Relaxed structures from a DFT study of Sc on Ga's site at the coherent twin boundary on (111) in GaAs (F-43m); a rotation twin

They can include metastable forms, forms that only their symmetry keeps from distorting, and reference structures, such as a clean host or a free molecule. Many lattices were held, and may come from another functional. Learned potentials proposed many of the starting structures, and made any amorphous part.

A periodic cell with the fault and a point defect at one site (120 As, 119 Ga and 1 Sc atoms), relaxed in r2SCAN:
240
Lattice="12.0318 -6.9465 0 0 13.8931 0 0 0 32.7749" pbc="T T T"
As 6.016 -3.473 2.436
As 10.027 -3.473 2.438
As 0 0 2.439
As 4.01 0 2.438
As 8.021 0 2.429
As 2.005 3.474 2.437
As 6.016 3.474 2.436
As 10.027 3.474 2.438
As 0 6.947 2.436
As 4.011 6.947 2.429
As 8.022 6.947 2.438
As 2.005 10.421 2.438
Ga 6.019 -1.156 3.249
Ga 10.025 -1.156 3.249
Ga 8.021 2.313 3.249
Ga 2.008 5.791 3.249
Ga 6.014 5.79 3.249
Ga 4.011 9.26 3.249
Ga 8.022 -4.63 3.254
Ga 2.006 -1.157 3.257
Ga 0.001 2.316 3.256
Ga 4.011 2.316 3.254
Ga 10.027 5.789 3.257
Ga 0 9.262 3.254
As 8.022 -4.63 5.707
As 2.007 -1.157 5.71
As 6.022 -1.155 5.701
As 10.022 -1.152 5.701
As 0.001 2.319 5.71
As 4.011 2.317 5.707
As 8.02 2.311 5.701
As 2.01 5.794 5.701
As 6.011 5.792 5.701
As 10.025 5.789 5.71
As 0 9.264 5.707
As 4.012 9.258 5.701
Ga 10.026 -5.787 6.533
Ga 4.021 -2.32 6.513
Ga 8.023 -2.315 6.531
Ga 2.007 1.16 6.534
Ga 6.015 1.158 6.531
Ga 10.027 1.161 6.531
Ga 0.001 4.644 6.513
Ga 4.01 4.632 6.531
Ga 8.012 4.627 6.513
Ga 2.006 8.108 6.531
Ga 6.018 8.105 6.531
Ga 0.001 11.578 6.534
As 10.027 -5.787 9.002
As 4.031 -2.325 8.975
As 8.025 -2.314 9.001
As 2.005 1.159 9.002
As 6.014 1.157 9.001
As 10.025 1.163 9.001
As 4.007 4.632 9.001
As 8.001 4.621 8.975
As 0 4.656 8.975
As 2.007 8.109 9.001
As 6.018 8.104 9.001
As 0.001 11.58 9.003
Ga 8.021 -4.63 9.824
Ga 2.033 -1.172 9.792
Ga 6.02 -1.158 9.821
Ga 10.025 -1.152 9.821
Ga 0 2.35 9.791
Ga 4.01 2.317 9.824
Ga 8.017 2.315 9.821
Ga 2.006 5.795 9.821
Ga 6.012 5.789 9.821
Ga 9.998 5.774 9.791
Ga 0 9.264 9.824
Ga 4.014 9.261 9.822
As 2.115 -1.219 12.232
As 0 2.444 12.232
As 9.917 5.727 12.232
As 8.025 -4.631 12.28
As 6.042 -1.164 12.277
As 10.021 -1.13 12.277
As 4.008 2.316 12.28
As 8.002 2.3 12.277
As 2.011 5.816 12.277
As 5.991 5.782 12.277
As 4.031 9.246 12.277
As 0.001 9.267 12.28
Ga 6.021 -3.474 13.1
Ga 10.012 -3.433 13.096
Sc 0 0.002 13.102
Ga 4.051 -0.005 13.095
Ga 8.022 0.002 13.102
Ga 10.001 3.444 13.095
Ga 2.02 3.513 13.096
Ga 6.011 3.472 13.1
Ga 4.011 6.948 13.102
Ga 7.981 6.942 13.095
Ga 0 6.954 13.1
Ga 2.032 10.39 13.095
As 6.018 -3.474 15.557
As 10.026 -3.473 15.557
As 4.011 0.001 15.557
As 8.021 0.001 15.559
As 2.005 3.474 15.557
As 6.015 3.473 15.557
As 10.027 3.474 15.557
As 0 6.949 15.557
As 4.011 6.947 15.559
As 8.021 6.948 15.557
As 2.005 10.421 15.557
As 0 0.001 15.697
Ga 10.009 -5.778 16.418
Ga 4.012 -2.316 16.375
Ga 8.022 -2.315 16.377
Ga 2.022 1.168 16.418
Ga 6.015 1.158 16.377
Ga 10.025 1.159 16.377
Ga 0 4.633 16.375
Ga 4.009 4.631 16.377
Ga 8.02 4.631 16.375
Ga 2.005 8.106 16.377
Ga 6.016 8.104 16.377
Ga 0 11.558 16.418
As 4.011 -2.317 18.832
As 8.019 -2.316 18.834
As 6.017 1.158 18.834
As 10.026 1.155 18.834
As 0 4.631 18.832
As 4.012 4.631 18.834
As 8.021 4.63 18.832
As 2.005 8.101 18.834
As 6.014 8.105 18.834
As 10.01 -5.78 18.864
As 2.021 1.166 18.864
As 0 11.558 18.864
Ga 8.007 -4.624 19.669
Ga 6.014 -1.157 19.652
Ga 10.025 -1.16 19.651
Ga -0.001 2.318 19.656
Ga 4.023 2.322 19.669
Ga 8.022 2.315 19.651
Ga 2.006 5.786 19.651
Ga 6.016 5.789 19.651
Ga 10.023 5.787 19.655
Ga -0.001 9.246 19.669
Ga 4.008 9.261 19.651
Ga 2.007 12.733 19.656
As 6.015 -1.16 22.106
As 10.026 -1.16 22.106
As -0.001 2.315 22.109
As 4.015 2.316 22.118
As 8.021 2.314 22.106
As 2.004 5.786 22.106
As 6.016 5.787 22.106
As 10.024 5.786 22.109
As -0.001 9.253 22.118
As 4.009 9.26 22.106
As 8.015 9.263 22.118
As 2.006 12.732 22.109
Ga 10.025 -3.474 22.931
Ga 4.011 -0.002 22.931
Ga 8.02 -0.002 22.929
Ga 2.005 3.472 22.931
Ga 6.019 3.474 22.935
Ga 10.025 3.47 22.931
Ga -0.001 6.939 22.935
Ga 4.009 6.944 22.929
Ga 8.019 6.944 22.931
Ga 2.005 10.416 22.931
Ga 6.011 10.42 22.936
Ga -0.001 13.891 22.929
As 10.026 -3.476 25.399
As 4.01 -0.003 25.399
As 8.02 -0.003 25.398
As 2.004 3.471 25.399
As 6.017 3.472 25.402
As 10.025 3.47 25.399
As -0.001 6.942 25.401
As 4.01 6.944 25.398
As 8.02 6.944 25.399
As 2.005 10.417 25.399
As 6.013 10.418 25.402
As -0.001 13.89 25.397
Ga 6.015 -1.159 26.219
Ga 10.025 -1.161 26.219
Ga 0 2.313 26.217
Ga 4.011 2.313 26.216
Ga 8.021 2.313 26.219
Ga 2.006 5.786 26.219
Ga 6.016 5.787 26.219
Ga 10.026 5.786 26.217
Ga 0 9.259 26.216
Ga 4.01 9.259 26.219
Ga 8.021 9.26 26.216
Ga 2.005 12.733 26.217
As 6.016 -1.159 28.671
As 10.026 -1.16 28.671
As 0 2.313 28.67
As 4.009 2.313 28.669
As 8.021 2.313 28.671
As 2.005 5.787 28.671
As 6.015 5.787 28.671
As 10.026 5.787 28.67
As -0.001 9.261 28.669
As 4.01 9.26 28.671
As 8.021 9.26 28.669
As 2.005 12.733 28.67
Ga 8.021 -2.318 29.486
Ga 2.005 1.156 29.486
Ga 6.015 1.156 29.486
Ga 10.027 1.156 29.486
Ga 0 4.629 29.486
Ga 4.01 4.628 29.486
Ga 8.021 4.629 29.486
Ga 2.004 8.103 29.486
Ga 6.017 8.103 29.486
Ga 10.027 8.102 29.486
Ga 0 11.576 29.487
Ga 4.01 11.576 29.486
As 10.027 -5.79 31.941
As 4.01 -2.316 31.941
As 8.022 -2.317 31.94
As 2.005 1.157 31.941
As 6.015 1.157 31.94
As 10.027 1.158 31.94
As 0 4.63 31.941
As 4.01 4.629 31.94
As 8.021 4.63 31.941
As 2.004 8.105 31.94
As 6.017 8.104 31.94
As 0 11.577 31.941
Ga 6.016 -3.474 32.757
Ga 10.027 -3.474 32.758
Ga 0 0 32.759
Ga 4.01 0 32.758
Ga 8.022 0 32.752
Ga 2.005 3.472 32.758
Ga 6.016 3.473 32.757
Ga 10.027 3.473 32.758
Ga 0 6.946 32.757
Ga 4.011 6.946 32.752
Ga 8.022 6.946 32.758
Ga 2.005 10.42 32.758

A periodic cell with the fault and a point defect at one site (120 As, 119 Ga and 1 Sc atoms), relaxed in r2SCAN:
240
Lattice="12.0318 -6.9465 0 0 13.8931 0 0 0 32.7749" pbc="T T T"
As 6.016 -3.473 2.444
As 10.027 -3.472 2.443
As 4.012 0 2.443
As 8.021 0.001 2.447
As 2.005 3.475 2.444
As 6.016 3.474 2.444
As 10.026 3.474 2.443
As 0 6.947 2.444
As 4.011 6.947 2.446
As 8.021 6.947 2.443
As 2.006 10.42 2.443
As 0.001 0.001 2.585
Ga 8.022 -4.63 3.262
Ga 2.024 -1.167 3.304
Ga 6.016 -1.157 3.264
Ga 10.027 -1.157 3.264
Ga 0.001 2.337 3.305
Ga 4.011 2.316 3.262
Ga 8.022 2.317 3.264
Ga 2.006 5.79 3.264
Ga 6.017 5.79 3.264
Ga 10.01 5.78 3.304
Ga 0 9.263 3.262
Ga 4.011 9.263 3.264
As 8.021 -4.631 5.717
As 2.021 -1.167 5.748
As 6.018 -1.16 5.719
As 10.027 -1.155 5.719
As 0 2.333 5.749
As 4.01 2.315 5.717
As 8.018 2.314 5.719
As 2.004 5.792 5.719
As 6.013 5.786 5.719
As 10.011 5.78 5.748
As 0 9.262 5.717
As 4.013 9.261 5.719
Ga 10.024 -5.787 6.546
Ga 8.024 -2.315 6.542
Ga 2.008 1.159 6.547
Ga 6.015 1.155 6.542
Ga 10.025 1.16 6.542
Ga 4.008 4.631 6.542
Ga 2.007 8.106 6.542
Ga 6.017 8.102 6.542
Ga 0 11.575 6.546
Ga 4.024 -2.323 6.559
Ga 0 4.646 6.559
Ga 8.008 4.624 6.559
As 8.022 -2.317 9.011
As 2.005 1.157 9.015
As 6.014 1.155 9.011
As 10.025 1.158 9.011
As -0.001 4.636 9.023
As 4.008 4.63 9.011
As 8.015 4.627 9.023
As 2.005 8.105 9.011
As 6.016 8.102 9.011
As 10.025 8.104 9.014
As -0.001 11.576 9.014
As 4.015 11.573 9.023
Ga 6.019 -1.159 9.835
Ga 10.023 -1.155 9.835
Ga -0.001 2.316 9.832
Ga 4.01 2.314 9.832
Ga 8.018 2.311 9.835
Ga 2.006 5.791 9.835
Ga 6.011 5.788 9.835
Ga 10.024 5.787 9.832
Ga -0.001 9.26 9.832
Ga 4.011 9.257 9.835
Ga 8.02 9.261 9.832
Ga 2.005 12.733 9.832
As 6.017 -1.159 12.287
As 10.025 -1.158 12.287
As -0.001 2.314 12.285
As 4.01 2.314 12.284
As 8.02 2.313 12.287
As 2.006 5.788 12.287
As 6.014 5.788 12.287
As 10.026 5.787 12.285
As -0.001 9.26 12.284
As 4.01 9.259 12.287
As 8.02 9.261 12.285
As 2.005 12.734 12.285
Ga 10.025 -3.475 13.101
Ga 4.01 -0.002 13.1
Ga 8.02 -0.002 13.105
Ga 2.004 3.472 13.1
Ga 6.015 3.472 13.102
Ga 10.025 3.471 13.1
Ga -0.001 6.945 13.101
Ga 4.009 6.945 13.105
Ga 8.02 6.945 13.1
Ga 2.004 10.418 13.1
Ga 6.015 10.418 13.102
Ga -0.001 13.891 13.101
As 10.026 -3.475 15.555
As 4.01 -0.001 15.555
As 8.021 -0.001 15.558
As 2.005 3.472 15.555
As 6.016 3.472 15.556
As 10.026 3.472 15.555
As -0.001 6.945 15.556
As 4.01 6.945 15.558
As 8.021 6.945 15.555
As 2.005 10.419 15.555
As 6.015 10.419 15.556
As 0 13.892 15.556
Ga 8.02 -2.318 16.372
Ga 2.004 1.156 16.372
Ga 6.015 1.157 16.372
Ga 10.026 1.157 16.372
Ga -0.001 4.629 16.372
Ga 4.01 4.629 16.372
Ga 8.021 4.63 16.372
Ga 2.004 8.103 16.372
Ga 6.016 8.103 16.372
Ga 10.026 8.103 16.372
Ga -0.001 11.576 16.372
Ga 4.009 11.576 16.372
As 10.026 -5.789 18.827
As 4.01 -2.316 18.827
As 8.021 -2.317 18.826
As 2.006 1.157 18.826
As 6.016 1.158 18.826
As 10.027 1.157 18.826
As 0 4.63 18.827
As 4.011 4.63 18.826
As 8.022 4.631 18.827
As 2.005 8.104 18.826
As 6.016 8.104 18.826
As 0 11.577 18.826
Ga 8.021 -4.632 19.644
Ga 2.004 -1.158 19.643
Ga 6.016 -1.158 19.641
Ga 10.026 -1.159 19.641
Ga 0 2.314 19.643
Ga 4.01 2.315 19.644
Ga 8.022 2.314 19.641
Ga 2.006 5.788 19.641
Ga 6.016 5.789 19.642
Ga 10.027 5.788 19.643
Ga 0 9.261 19.644
Ga 4.01 9.261 19.641
As 8.021 -4.63 22.097
As 2.005 -1.157 22.096
As 6.017 -1.156 22.094
As 10.026 -1.158 22.094
As 0.001 2.315 22.096
As 4.013 2.317 22.097
As 8.024 2.315 22.094
As 2.008 5.788 22.094
As 6.017 5.791 22.094
As 10.028 5.79 22.096
As 0.001 9.261 22.097
As 4.01 9.261 22.094
Ga 6.013 -3.471 22.913
Ga 10.027 -3.473 22.918
Ga 0.001 0 22.922
Ga 4.011 0 22.918
Ga 8.021 0 22.92
Ga 2.006 3.473 22.918
Ga 6.02 3.476 22.913
Ga 10.027 3.474 22.918
Ga 0 6.943 22.913
Ga 4.011 6.947 22.92
Ga 8.022 6.947 22.918
Ga 2.006 10.42 22.917
As 6.009 -3.467 25.379
As 10.027 -3.472 25.385
As 0.002 0.002 25.39
As 4.012 0.002 25.385
As 8.023 0.001 25.389
As 2.007 3.474 25.385
As 6.026 3.48 25.379
As 10.029 3.474 25.385
As 0.001 6.938 25.379
As 4.012 6.948 25.389
As 8.023 6.949 25.385
As 2.006 10.421 25.385
Ga 8.013 -4.624 26.189
Ga 2.008 -1.157 26.208
Ga 6.016 -1.154 26.207
Ga 10.027 -1.159 26.207
Ga 0.002 2.318 26.209
Ga 4.023 2.323 26.189
Ga 8.026 2.318 26.207
Ga 2.008 5.788 26.207
Ga 6.019 5.792 26.207
Ga 10.028 5.79 26.209
Ga 0.002 9.252 26.189
Ga 4.01 9.264 26.207
As 8.002 -4.618 28.636
As 4.031 2.328 28.636
As 0.001 9.24 28.636
As 2.006 -1.156 28.662
As 6.014 -1.155 28.662
As 10.027 -1.16 28.662
As 0.001 2.317 28.662
As 8.025 2.318 28.662
As 2.006 5.787 28.662
As 6.02 5.792 28.662
As 10.027 5.79 28.662
As 4.009 9.265 28.662
Ga 10 -5.771 29.448
Ga 2.034 1.175 29.448
Ga 0.001 11.548 29.448
Ga 4.011 -2.314 29.484
Ga 8.019 -2.311 29.479
Ga 6.021 1.161 29.479
Ga 10.027 1.155 29.479
Ga 0.001 4.632 29.484
Ga 4.015 4.635 29.479
Ga 8.023 4.633 29.484
Ga 2.008 8.102 29.479
Ga 6.013 8.107 29.479
As 9.918 -5.725 31.891
As 4.009 -2.313 31.941
As 8.002 -2.297 31.937
As 10.022 1.133 31.937
As 2.115 1.222 31.892
As 6.041 1.167 31.937
As 0 4.629 31.941
As 4.031 4.649 31.937
As 8.024 4.633 31.941
As 2.012 8.079 31.937
As 5.991 8.114 31.937
As 0.001 11.453 31.891
Ga 6.012 -3.469 32.762
Ga 10.001 -3.441 32.757
Sc 0 0.001 32.765
Ga 4.051 0.008 32.757
Ga 8.022 0.001 32.765
Ga 10.013 3.437 32.757
Ga 2.032 3.506 32.757
Ga 6.021 3.477 32.763
Ga 0.001 6.942 32.762
Ga 4.011 6.948 32.765
Ga 7.982 6.954 32.757
Ga 2.02 10.383 32.757
